Relaxed surfaces of Rb4MgBr6 (R-3c)

Miller indices refer to the conventional cell with roughly a = 12.9 Å, c = 16.2 Å. A slab's termination, or an adsorbate's site, needn't be the most stable one. Unless it was free, the lattice is the bulk crystal's, which may come from another functional.

A (11-20) slab (24 Br, 4 Mg and 16 Rb atoms), relaxed in r2SCAN+rVV10:
44
Lattice="9.1601 0 0 0.3429 13.0704 0 0 0 27.0959" pbc="T T F"
Br 0.834 7.902 8.114
Br 4.26 11.704 8.114
Rb 1.221 0.879 8.154
Rb 3.53 5.656 8.154
Rb 7.127 9.803 8.814
Br 4.094 2.341 8.988
Br 0.657 4.194 8.988
Br 7.288 0.01 9.456
Br 6.623 6.525 9.456
Mg 4.639 0.003 10.26
Rb 6.956 3.268 10.255
Mg 9.272 6.533 10.26
Rb 2.547 9.803 10.267
Br 2.716 6.599 11.226
Br 2.378 13.006 11.226
Br 8.821 8.832 11.676
Br 5.434 10.774 11.676
Rb 2.376 3.268 12.032
Br 5.315 1.429 12.481
Br 8.596 5.106 12.481
Rb 5.859 7.368 12.737
Rb 8.396 12.237 12.737
Rb 1.278 7.368 14.359
Rb 3.816 12.237 14.359
Br 0.735 1.429 14.615
Br 4.016 5.106 14.615
Rb 6.956 3.268 15.064
Br 4.241 8.832 15.42
Br 0.854 10.774 15.42
Br 7.296 6.599 15.87
Br 6.958 13.006 15.87
Mg 0.059 0.003 16.836
Rb 2.376 3.268 16.841
Mg 4.692 6.533 16.836
Rb 7.127 9.803 16.829
Br 2.708 0.01 17.64
Br 2.043 6.525 17.64
Br 8.674 2.341 18.107
Br 5.237 4.194 18.107
Rb 2.547 9.803 18.281
Rb 5.801 0.879 18.942
Rb 8.11 5.656 18.942
Br 5.414 7.902 18.982
Br 8.84 11.704 18.982

A (02-21) slab (24 Br, 4 Mg and 16 Rb atoms), relaxed in r2SCAN+rVV10 with the first 20 atoms held:
44
Lattice="12.8325 0 0 -6.4162 11.3923 0 0 0 27.8733" pbc="T T F"
Rb 4.026 6.226 11.988
Mg 0 7.641 12.015
Rb -4.026 9.056 12.041
Br 5.052 2.979 12.473
Br 2.202 9.023 12.811
Br 7.254 6.04 13.205
Rb 6.416 0.069 13.328
Rb 11.196 0.069 13.328
Br 0.838 5.491 13.452
Br 8.618 2.507 13.846
Br -1.364 8.551 14.183
Rb 2.39 2.474 14.615
Mg 6.416 3.889 14.642
Rb -2.39 5.304 14.669
Br -5.052 10.62 15.101
Br 4.215 5.271 15.438
Br -0.838 2.288 15.832
Rb 1.637 7.71 15.956
Rb 6.416 7.71 15.956
Br 5.578 1.739 16.079
Br 0.391 1.231 7.675
Rb 2.248 9.861 9.42
Mg 12.533 0.202 9.739
Br 1.479 6.753 9.887
Rb 0.058 3.856 10.123
Br 10.286 1.353 10.275
Br 5.64 9.206 10.342
Br -0.88 9.724 10.617
Rb 8.135 3.911 10.84
Br -2.172 6.149 11.234
Br 1.21 0.988 11.597
Br 4.093 10.15 16.505
Br 7.705 4.754 16.835
Rb 8.949 1.69 17.119
Rb -2.528 9.989 17.212
Mg 0.035 0.254 17.374
Br -1.312 6.908 17.598
Br 2.209 1.639 18.05
Rb 4.709 3.965 18.443
Rb 0.089 4.208 18.73
Br 7.262 9.51 18.689
Br 2.708 6.467 19.128
Br 11.367 1.165 19.41
Rb 4.205 9.3 19.834

A (10-11) slab (24 Br, 4 Mg and 16 Rb atoms), relaxed in r2SCAN+rVV10 with the first 22 atoms held:
44
Lattice="9.1601 0 0 -0.1714 9.1584 0 0 0 33.3402" pbc="T T F"
Br 0.332 0.848 12.528
Rb 7.674 3.752 12.823
Rb 1.861 7.163 12.823
Br 4.736 5.516 13.117
Rb 3.094 2.606 13.99
Br 8.147 6.899 14.475
Br 6.231 0.963 14.553
Mg 8.817 0.336 15.112
Br 0.156 2.932 15.749
Br 2.071 8.868 15.67
Rb 5.209 7.226 16.233
Br 3.567 4.315 17.107
Rb 6.441 2.668 17.401
Rb 0.629 6.079 17.401
Br 7.971 8.984 17.695
Rb 1.861 1.522 18.569
Br 6.652 5.547 19.053
Br 3.391 7.573 19.132
Mg 4.066 5 19.69
Br 4.741 2.426 20.249
Br 1.48 4.453 20.327
Rb 6.27 8.478 20.812
Br 3.434 4.028 8.01
Rb 6.325 2.353 8.102
Rb 0.689 6.097 8.54
Br 8.266 9.046 8.532
Rb 2.038 1.327 9.64
Br 6.769 5.243 9.797
Br 3.519 7.404 9.906
Mg 4.197 4.83 10.481
Br 4.917 2.248 11.1
Br 1.613 4.292 11.262
Rb 6.464 8.282 11.554
Br 0.174 1.023 21.481
Rb 1.578 7.277 21.979
Rb 7.508 3.981 22.089
Br 4.518 5.686 22.305
Rb 2.957 2.668 23.121
Br 6.144 1.224 23.82
Br 7.902 7.257 23.758
Mg 8.766 0.662 23.991
Br 1.855 9 24.807
Br 0.071 3.014 24.854
Rb 4.865 7.553 25.146

A (01-12) slab (24 Br, 4 Mg and 16 Rb atoms), relaxed in r2SCAN+rVV10 with the first 20 atoms held:
44
Lattice="9.1601 0 0 0 12.8325 0 0 0 29.8237" pbc="T T F"
Rb 0.972 2.39 12.207
Rb 5.552 4.026 12.207
Mg 4.409 0 13.04
Br 6.994 0.838 12.984
Br 2.414 5.578 12.984
Mg 8.989 6.416 13.04
Br 6.403 7.254 13.096
Br 1.823 11.995 13.096
Rb 3.265 8.806 13.874
Rb 7.845 10.443 13.874
Br 3.733 2.202 14.485
Br 8.313 4.215 14.485
Br 0.327 7.78 15.338
Br 4.907 11.469 15.338
Rb 2.033 0 16.308
Rb 6.613 1.637 16.308
Rb 2.033 4.78 16.308
Rb 6.613 6.416 16.308
Br 3.739 7.78 17.277
Br 8.319 11.469 17.277
Br 4.014 8.41 8.348
Br 8.594 10.839 8.348
Rb 6.656 0.153 9.608
Rb 2.076 6.263 9.608
Rb 6.932 8.339 9.751
Rb 2.352 10.91 9.751
Br 3.81 1.423 10.712
Br 8.39 4.994 10.712
Br 0.577 8.519 11.634
Br 5.157 10.729 11.634
Br 0.393 2.342 17.992
Br 4.973 4.074 17.992
Rb 0.696 8.738 18.67
Rb 5.276 10.511 18.67
Mg 8.928 0.312 19.464
Mg 4.348 6.105 19.464
Br 6.683 7.443 19.497
Br 2.103 11.806 19.497
Br 6.348 0.71 19.654
Br 1.768 5.706 19.654
Rb 3.234 2.314 20.549
Rb 7.814 4.102 20.549
Br 0.231 1.322 21.728
Br 4.811 5.095 21.728

A (12-32) slab (36 Br, 6 Mg and 24 Rb atoms), relaxed in r2SCAN+rVV10 with the first 26 atoms held:
66
Lattice="13.0749 0 0 0.2402 15.7646 0 0 0 27.0807" pbc="T T F"
Br 1.703 3.897 11.611
Br 5.315 1.518 11.743
Rb 3.569 6.649 11.677
Rb 3.689 14.531 11.677
Br 6.894 13.678 11.924
Rb 7.641 4.025 12.114
Br 9.062 0.882 12.294
Br 0.484 14.02 12.403
Rb 10.227 13.199 12.628
Br 8.36 10.14 12.78
Rb 1.223 10.575 13.065
Br 4.613 9.413 13.203
Mg 6.778 0.096 13.54
Mg 6.898 7.978 13.54
Br 9.182 6.544 13.878
Rb 12.572 5.382 14.016
Br 5.435 5.816 14.301
Rb 3.569 2.758 14.453
Br 0.236 1.937 14.678
Br 4.733 15.075 14.787
Rb 6.155 11.932 14.966
Br 6.902 2.278 15.157
Br 8.48 14.439 15.338
Rb 10.106 1.426 15.404
Rb 10.227 9.308 15.404
Br 12.093 12.06 15.47
Rb 9.994 4.1 7.777
Br 11.764 6.866 8.082
Br 0.097 3.214 8.193
Rb 1.014 9.154 8.516
Br 6.952 3.148 8.602
Br 2.507 6.159 8.578
Rb 3.457 2.827 8.864
Br 1.816 15.218 8.982
Br 11.136 14.562 9.347
Rb 7.712 0.062 9.428
Mg 0.233 5.338 9.692
Mg 0.31 13.358 9.948
Br 2.673 11.687 10.029
Br 12.037 11.126 10.324
Rb 5.945 10.617 10.452
Rb 10.203 7.984 10.838
Rb 12.456 1.399 11.014
Br 10.996 4.548 11.023
Br 6.818 7.268 10.951
Br 0.385 7.517 11.496
Br 0.335 8.44 15.584
Br 6.977 8.689 16.13
Br 2.8 11.408 16.058
Rb 1.339 14.558 16.066
Rb 3.592 7.973 16.243
Rb 7.851 5.34 16.629
Br 1.759 4.831 16.757
Mg 0.411 2.598 17.133
Br 11.122 4.27 17.052
Mg 0.488 10.618 17.389
Rb 5.843 0.13 17.653
Br 2.659 1.395 17.734
Br 11.979 0.739 18.098
Rb 10.339 13.129 18.217
Br 11.288 9.798 18.503
Br 6.843 12.809 18.479
Rb 12.782 6.803 18.565
Br 0.623 12.743 18.888
Br 2.031 9.09 18.999
Rb 3.802 11.856 19.304

A (01-11) slab (48 Br, 8 Mg and 32 Rb atoms), relaxed in r2SCAN+rVV10 with the first 41 atoms held:
88
Lattice="12.8325 0 0 -6.4162 19.6124 0 0 0 29.3065" pbc="T T F"
Br 7.78 4.022 12.11
Br 0.838 11.093 12.108
Rb 1.637 0.989 12.154
Rb 6.416 0.989 12.154
Br 7.254 10.498 12.2
Br 1.364 17.569 12.198
Rb 8.806 7.281 12.512
Br -4.215 14.073 12.528
Mg 0 8.637 12.917
Br 4.215 3.2 13.306
Rb 4.026 9.993 13.322
Br 5.578 6.775 13.634
Br 5.052 19.316 13.636
Br -0.838 6.18 13.726
Br 5.052 13.251 13.724
Rb -1.637 16.284 13.68
Rb 6.416 16.284 13.68
Rb 10.443 2.962 14.038
Br -2.202 9.755 14.055
Mg 6.416 4.318 14.443
Rb 2.39 5.674 14.848
Br -4.215 18.494 14.832
Br 0.838 2.457 15.161
Rb 0 11.965 15.206
Rb 8.053 11.965 15.206
Br 1.364 14.998 15.162
Br 7.254 1.862 15.252
Br 1.364 8.933 15.25
Br 8.618 5.436 15.581
Rb 2.39 18.256 15.565
Mg 0 0 15.969
Rb 4.026 1.356 16.374
Br -2.202 14.176 16.358
Rb -1.637 7.647 16.732
Rb 6.416 7.647 16.732
Br 5.052 10.68 16.688
Br -0.838 17.751 16.687
Br 5.052 4.614 16.776
Br 5.578 17.156 16.778
Br 10.631 1.118 17.107
Rb 4.026 13.938 17.091
Br 4.263 7.58 8.25
Br 1.153 18.123 8.362
Rb 6.535 9.709 8.866
Br 7.885 12.68 9.102
Rb 1.832 9.498 9.239
Rb -4.048 15.772 9.505
Br 2.58 2.954 9.681
Br 4.272 11.8 10.237
Mg -0.127 17.176 10.178
Br -0.735 14.749 10.329
Rb 3.998 18.749 10.261
Rb 0.115 5.022 10.437
Br -1.335 8.38 10.539
Rb 4.7 5.228 10.585
Br 5.537 15.481 10.565
Br 11.356 2.195 10.826
Br -2.275 18.314 10.881
Rb -2.405 11.586 11.105
Mg 6.393 12.95 11.314
Rb 2.433 14.211 11.796
Br 2.15 7.483 11.86
Mg 0.014 15.34 17.591
Br 8.785 9.787 17.844
Rb -3.971 16.663 17.813
Br 1.244 6.268 18.137
Br 7.133 13.37 18.23
Rb 8.001 3.085 18.292
Br 0.894 12.788 18.308
Br 1.274 0.193 18.361
Rb 2.304 9.645 18.52
Br 2.201 16.429 18.623
Mg 6.69 10.893 18.913
Br 10.312 5.626 19.49
Rb -2.411 12.493 19.475
Br 5.065 1.98 19.632
Rb -0.602 2.731 19.577
Rb 4.724 18.408 19.664
Br 5.449 8.633 19.793
Br -1.379 15.655 19.805
Rb 3.814 4.959 19.966
Mg -0.259 6.555 20.138
Rb 0.183 18.747 20.076
Br -0.699 9.01 20.256
Br 9.343 1.229 20.827
Rb 8.752 8.26 21.005
Br 7.651 11.325 21.237
Br 0.834 5.144 21.813

A (10-10) slab (36 Br, 6 Mg and 24 Rb atoms), relaxed in r2SCAN+rVV10:
66
Lattice="12.8325 0 0 0 16.1599 0 0 0 26.8183" pbc="T T F"
Br 11.459 1.235 7.995
Br 1.374 9.315 7.995
Br 5.698 6.759 8.362
Br 7.134 14.839 8.362
Rb 12.676 3.973 9.342
Rb 0.156 12.053 9.342
Br 2.099 1.498 9.421
Rb 8.682 6.88 9.389
Br 10.733 9.578 9.421
Rb 4.15 14.96 9.389
Rb 4.571 4.054 9.749
Rb 8.262 12.133 9.749
Mg 12.683 0.171 9.947
Mg 0.15 8.251 9.947
Rb 8.723 1.013 10.066
Br 2.008 6.361 10.103
Rb 4.109 9.093 10.066
Br 10.824 14.441 10.103
Br 11.436 6.484 11.334
Br 1.397 14.564 11.334
Br 5.476 1.171 11.44
Br 7.356 9.251 11.44
Br 7.786 4.171 11.503
Br 5.047 12.251 11.503
Br 11.966 1.689 11.877
Br 0.866 9.769 11.877
Rb 2.409 1.349 13.011
Rb 10.424 9.429 13.011
Br 4.259 4.318 13.161
Br 8.574 12.398 13.161
Mg 6.416 2.693 13.409
Rb 1.624 6.733 13.409
Rb 6.524 6.733 13.409
Mg 6.416 10.773 13.409
Rb 6.309 14.813 13.409
Rb 11.208 14.813 13.409
Br 8.574 1.069 13.657
Br 4.259 9.149 13.657
Rb 10.424 4.037 13.807
Rb 2.409 12.117 13.807
Br 0.866 3.698 14.941
Br 11.966 11.777 14.941
Br 5.047 1.216 15.315
Br 7.786 9.296 15.315
Br 7.356 4.216 15.378
Br 5.476 12.296 15.378
Br 11.436 6.983 15.485
Br 1.397 15.062 15.485
Br 2.008 7.106 16.715
Br 10.824 15.186 16.715
Rb 4.109 4.374 16.753
Rb 8.723 12.454 16.753
Mg 0.15 5.216 16.872
Mg 12.683 13.296 16.872
Rb 8.262 1.333 17.069
Rb 4.571 9.413 17.069
Br 10.733 3.888 17.398
Rb 8.682 6.586 17.429
Br 2.099 11.968 17.398
Rb 4.15 14.666 17.429
Rb 0.156 1.413 17.476
Rb 12.676 9.493 17.476
Br 5.698 6.707 18.456
Br 7.134 14.787 18.456
Br 1.374 4.151 18.823
Br 11.459 12.231 18.823

A (11-23) slab (36 Br, 6 Mg and 24 Rb atoms), relaxed in r2SCAN+rVV10 with the first 27 atoms held:
66
Lattice="9.1601 0 0 -0.1714 20.3279 0 0 0 28.5856" pbc="T T F"
Br 0.675 1.62 12.049
Mg 4.58 6.076 12.062
Br 8.485 10.531 12.076
Br 1.994 5.3 12.385
Br 8.49 18.298 12.387
Br 3.905 8.625 12.723
Rb 6.784 13.202 13.093
Rb 8.016 4.081 13.62
Rb 2.204 11.652 13.62
Br 3.91 14.805 13.573
Br 6.574 0.811 13.909
Mg 0 0 14.125
Rb 3.436 2.531 14.146
Rb 5.552 17.797 14.104
Br 2.414 19.517 14.341
Rb 6.784 8.676 14.63
Rb 0.972 16.247 14.63
Br 5.078 5.523 14.677
Rb 2.204 7.126 15.156
Br 5.084 11.703 15.527
Br 0.498 2.03 15.863
Br 6.994 15.027 15.865
Br 0.504 9.797 16.174
Mg 4.409 14.252 16.188
Br 8.313 18.708 16.201
Br 8.49 6.146 16.512
Br 1.823 13.477 16.51
Br 8.634 2.116 8.209
Rb 5.972 3.935 8.2
Br 8.64 10.226 8.245
Br 4.162 1.084 8.556
Br 3.998 6.558 9.422
Rb 2.118 3.467 9.568
Br 6.703 13.118 9.658
Rb 7.788 16.343 9.736
Rb 5.69 9.55 9.883
Mg -0.043 11.921 10.046
Br 2.545 11.398 10.079
Rb 3.66 14.524 10.2
Rb 6.835 0.546 10.514
Rb 1.124 8.081 10.464
Br 4.928 17.55 10.639
Rb 2.324 19.575 10.76
Br 5.246 3.575 11.464
Br 0.543 14.2 11.457
Br 7.133 6.867 11.672
Br 3.695 16.745 16.875
Rb 6.837 1.007 17.244
Br 3.879 2.609 17.567
Rb 7.801 12.14 17.747
Rb 1.997 19.699 17.8
Rb 5.377 5.671 18.162
Mg 9.053 8.342 18.164
Br 6.468 8.839 18.164
Rb 3.352 10.568 18.342
Br 2.246 7.189 18.566
Rb 6.551 17.027 18.734
Rb 0.95 4.006 18.799
Br 4.988 13.686 18.781
Rb 2.125 15.184 19.514
Br 4.833 19.934 19.769
Br 6.975 3.18 19.867
Br 0.367 10.157 19.917
Br 0.317 17.753 19.921
Mg 4.706 2.085 19.978
Br 3.036 3.197 21.323
